Relaxed surfaces of BaTbCuTeS2 (Pnma)

Miller indices refer to the conventional cell with roughly a = 10.4 Å, b = 4.2 Å, c = 14.2 Å. A slab's termination, or an adsorbate's site, needn't be the most stable one. Unless it was free, the lattice is the bulk crystal's, which may come from another functional.

A (101) slab (8 Ba, 8 Cu, 16 S, 8 Tb and 8 Te atoms), relaxed in r2SCAN:
48
Lattice="4.15 0 0 0 17.5743 0 0 0 32.9863" pbc="T T F"
Cu 3.113 16.111 8.317
S 1.038 15.079 8.512
S 3.113 0.811 8.754
S 1.038 10.351 9.659
Ba 3.113 13.092 9.844
Te 1.038 6.414 9.954
Tb 1.038 17.338 10.103
Tb 3.113 8.642 10.203
Ba 3.113 3.632 10.28
S 1.038 1.94 11.86
Cu 1.038 10.328 11.976
Te 3.113 16.022 12.024
Cu 3.113 0.959 12.674
Te 1.038 12.827 12.653
S 3.113 9.277 12.786
Te 3.113 4.932 13.617
Tb 1.038 2.788 14.43
Tb 3.113 11.537 14.444
Ba 1.038 7.549 14.492
Ba 1.038 15.956 14.754
S 3.113 1.045 15.01
S 1.038 10.505 15.989
S 3.113 13.785 16.007
Cu 3.113 4.834 16.246
Cu 1.038 12.741 16.74
S 1.038 3.79 16.979
S 3.113 7.069 16.997
S 1.038 16.529 17.976
Ba 3.113 1.618 18.232
Tb 1.038 6.037 18.542
Ba 3.113 10.025 18.494
Tb 3.113 14.786 18.557
Te 1.038 12.642 19.369
S 1.038 8.297 20.2
Te 3.113 4.748 20.334
Cu 1.038 16.615 20.312
Te 1.038 1.552 20.962
Cu 3.113 7.246 21.01
S 3.113 15.634 21.127
Ba 1.038 13.942 22.707
Tb 1.038 8.933 22.783
Tb 3.113 0.236 22.883
Te 3.113 11.16 23.032
Ba 1.038 4.483 23.142
S 3.113 7.223 23.328
S 1.038 16.763 24.232
S 3.113 2.496 24.474
Cu 1.038 1.464 24.669

A (012) slab (12 Ba, 12 Cu, 24 S, 12 Tb and 12 Te atoms), relaxed in r2SCAN with the first 28 atoms held:
72
Lattice="10.4453 0 0 0 16.3903 0 0 0 26.8476" pbc="T T F"
Tb 10.427 12.885 11.392
Ba 7.581 8.936 11.479
Cu 7.767 4.981 11.563
S 2.609 13.564 11.79
Te 0.657 9.999 12.103
S 4.575 10.203 12.223
S 5.871 6.187 12.271
Te 9.788 6.392 12.391
S 7.836 2.826 12.704
Cu 2.679 11.409 12.931
Ba 2.865 7.455 13.015
Tb 0.018 3.505 13.102
Tb 5.241 3.639 13.181
Ba 8.087 16.08 13.268
Cu 7.901 12.126 13.352
S 2.613 4.318 13.58
Te 4.565 0.753 13.892
S 0.648 0.957 14.012
S 9.797 13.332 14.06
Te 5.88 13.536 14.18
S 7.832 9.971 14.493
Cu 2.544 2.163 14.72
Ba 2.358 14.599 14.805
Tb 5.204 10.65 14.892
Tb 10.427 10.784 14.97
Cu 7.767 2.88 15.141
Ba 7.581 6.834 15.057
S 2.609 11.463 15.369
Ba 7.558 10.996 8.099
Te 9.868 8.292 8.246
Te 0.502 12.28 8.423
Cu 7.742 7.043 8.635
S 5.865 8.247 8.845
S 4.59 11.97 8.773
S 7.817 4.864 9.207
Ba 2.743 9.53 9.21
Tb 10.426 5.662 9.639
Cu 2.655 12.817 9.605
Tb 5.248 5.796 9.741
Ba 8.061 1.784 9.785
S 2.602 6.365 10.07
Te 4.552 2.869 10.206
Te 5.859 15.62 10.254
Cu 7.943 14.248 10.439
S 0.577 3.087 10.489
S 9.791 15.507 10.754
Ba 2.309 0.301 10.988
S 7.832 12.033 11.002
Cu 2.524 4.243 11.093
Tb 5.188 12.786 11.192
S 5.798 4.049 15.825
Te 0.658 7.83 15.752
S 4.563 8.095 15.871
Te 9.774 4.259 16.143
S 7.853 0.788 16.266
Tb 0.049 1.324 16.528
Ba 2.791 5.088 16.48
Cu 2.647 9.333 16.547
Tb 5.238 1.461 16.622
Ba 8.115 14.055 16.855
Cu 7.869 10.112 16.953
S 2.606 2.17 17.117
S 0.638 15.215 17.467
S 9.832 11.306 17.605
Cu 2.544 16.375 17.686
Te 5.871 11.562 17.888
S 7.815 8.091 18.177
Te 4.731 15.271 18.184
Tb 5.227 8.815 18.276
Tb 10.393 8.909 18.32
Ba 2.46 12.558 18.271
S 2.593 9.293 18.924

A (011) slab (12 Ba, 12 Cu, 24 S, 12 Tb and 12 Te atoms), relaxed in r2SCAN:
72
Lattice="10.4453 0 0 0 14.7301 0 0 0 27.5116" pbc="T T F"
Te 9.966 5.93 7.86
Te 5.702 13.295 7.86
Cu 7.729 4.925 8.478
S 5.726 5.963 8.47
Cu 7.939 12.29 8.478
S 9.942 13.328 8.47
Ba 2.786 7 8.645
Ba 2.437 14.365 8.645
S 7.809 2.969 9.632
S 7.859 10.334 9.632
Tb 10.386 3.786 9.908
Tb 5.282 11.151 9.908
Tb 5.292 3.887 10.01
Tb 10.376 11.252 10.01
S 2.609 4.409 10.132
S 2.613 11.774 10.132
Ba 8.01 0.079 10.571
Ba 7.658 7.444 10.571
Te 4.504 1.111 11.056
Te 0.718 8.476 11.056
S 0.605 1.403 11.218
S 4.617 8.768 11.218
Cu 2.517 2.665 11.751
Cu 2.705 10.03 11.751
Cu 7.765 3.523 11.95
Cu 7.903 10.888 11.95
S 5.865 4.858 12.394
Te 9.752 5.156 12.396
S 9.803 12.223 12.394
Te 5.916 12.522 12.396
Ba 2.905 6.235 12.703
Ba 2.318 13.6 12.703
S 7.809 1.689 13.474
S 7.859 9.054 13.474
Tb 10.43 2.462 13.712
Tb 5.237 9.827 13.712
Tb 5.208 2.564 13.8
Tb 0.015 9.929 13.8
S 2.587 3.337 14.037
S 2.636 10.702 14.037
Ba 7.541 6.156 14.809
Ba 8.127 13.521 14.809
S 0.643 0.168 15.117
Te 0.693 7.235 15.116
S 4.58 7.533 15.117
Te 4.53 14.6 15.116
Cu 2.542 1.503 15.561
Cu 2.681 8.868 15.561
Cu 7.74 2.362 15.76
Cu 7.928 9.727 15.76
S 5.828 3.623 16.293
S 9.84 10.988 16.293
Te 9.727 3.916 16.456
Te 5.941 11.281 16.456
Ba 2.787 4.947 16.94
Ba 2.436 12.312 16.94
S 7.832 0.618 17.379
S 7.836 7.983 17.379
Tb 0.069 1.14 17.502
Tb 5.153 8.505 17.502
Tb 5.163 1.24 17.604
Tb 0.059 8.606 17.604
S 2.586 2.058 17.879
S 2.636 9.423 17.879
Ba 7.66 5.392 18.867
Ba 8.008 12.757 18.867
Cu 2.507 0.102 19.034
S 4.72 6.429 19.042
Cu 2.716 7.467 19.034
S 0.503 13.794 19.042
Te 0.479 6.462 19.652
Te 4.744 13.827 19.652

A (001) slab (8 Ba, 8 Cu, 16 S, 8 Tb and 8 Te atoms), relaxed in r2SCAN:
48
Lattice="8.3001 0 0 0 10.4453 0 0 0 30.4319" pbc="T T F"
Ba 5.323 2.902 8.523
Ba 3.136 7.705 8.912
Te 7.315 0.495 9.488
Te 3.08 0.625 9.452
S 3.194 4.703 9.876
S 7.26 4.642 9.962
Cu 7.86 2.623 10.78
S 1.06 7.842 10.934
S 5.218 7.847 10.935
Cu 3.1 2.696 11.171
Tb 1.049 5.225 11.601
Tb 5.218 5.244 11.722
Tb 1.045 10.411 11.728
Tb 5.192 10.433 11.722
Cu 3.151 7.924 12.205
Cu 7.274 7.93 12.167
S 1.11 2.6 12.446
S 5.073 2.593 12.482
S 3.127 9.851 13.506
S 7.27 9.863 13.48
Te 3.108 5.889 13.802
Te 7.311 5.904 13.787
Ba 3.092 2.317 14.944
Ba 7.24 2.358 14.897
Ba 1.058 8.128 15.488
Ba 5.21 8.087 15.535
Te 5.139 4.542 16.645
Te 1.042 4.556 16.63
S 1.023 0.594 16.926
S 5.18 0.583 16.952
S 7.377 7.853 17.95
S 3.04 7.845 17.986
Cu 0.999 2.521 18.227
Cu 5.176 2.515 18.265
Tb 3.105 0.034 18.704
Tb 7.258 0.012 18.71
Tb 7.232 5.201 18.71
Tb 3.101 5.22 18.831
Cu 1.05 7.749 19.261
S 3.09 2.603 19.498
S 7.232 2.598 19.497
Cu 4.59 7.822 19.652
S 5.19 5.804 20.47
S 0.956 5.742 20.556
Te 5.135 9.95 20.944
Te 1.07 9.82 20.98
Ba 1.014 2.74 21.52
Ba 7.127 7.544 21.909
